Relaxed crystal structures

RbAgSe (P4/nmm), relaxed in r2SCAN:
{"group": "P4/nmm", "origin": 2, "cell": {"a": 4.634, "c": 7.896}, "sites": [["Ag", "2a", 0.75, 0.25, 0], ["Rb", "2c", 0.25, 0.25, 0.6615], ["Se", "2c", 0.25, 0.25, 0.2014]]}

CsAgSe (P4/nmm), relaxed in r2SCAN:
{"group": "P4/nmm", "origin": 2, "cell": {"a": 4.733, "c": 8.266}, "sites": [["Ag", "2a", 0.75, 0.25, 0], ["Cs", "2c", 0.25, 0.25, 0.6608], ["Se", "2c", 0.25, 0.25, 0.1833]]}

AgRhSe2 (R-3m), relaxed in r2SCAN:
{"group": "R-3m", "cell": {"a": 3.679, "c": 19.901}, "sites": [["Ag", "3a", 0, 0, 0], ["Rh", "3b", 0, 0, 0.5], ["Se", "6c", 0, 0, 0.2341]]}

AgAlSe2 (R-3m), relaxed in r2SCAN:
{"group": "R-3m", "cell": {"a": 3.718, "c": 20.113}, "sites": [["Ag", "3a", 0, 0, 0], ["Al", "3b", 0, 0, 0.5], ["Se", "6c", 0, 0, 0.2375]]}

AgNbSe2 (P63mc), relaxed in r2SCAN:
{"group": "P6_3mc", "cell": {"a": 3.485, "c": 15.804}, "sites": [["Ag", "2b", "1/3", "2/3", 0.973], ["Nb", "2a", 0, 0, 0.2371], ["Se", "2b", "1/3", "2/3", 0.1339], ["Se", "2b", "1/3", "2/3", 0.3443]]}
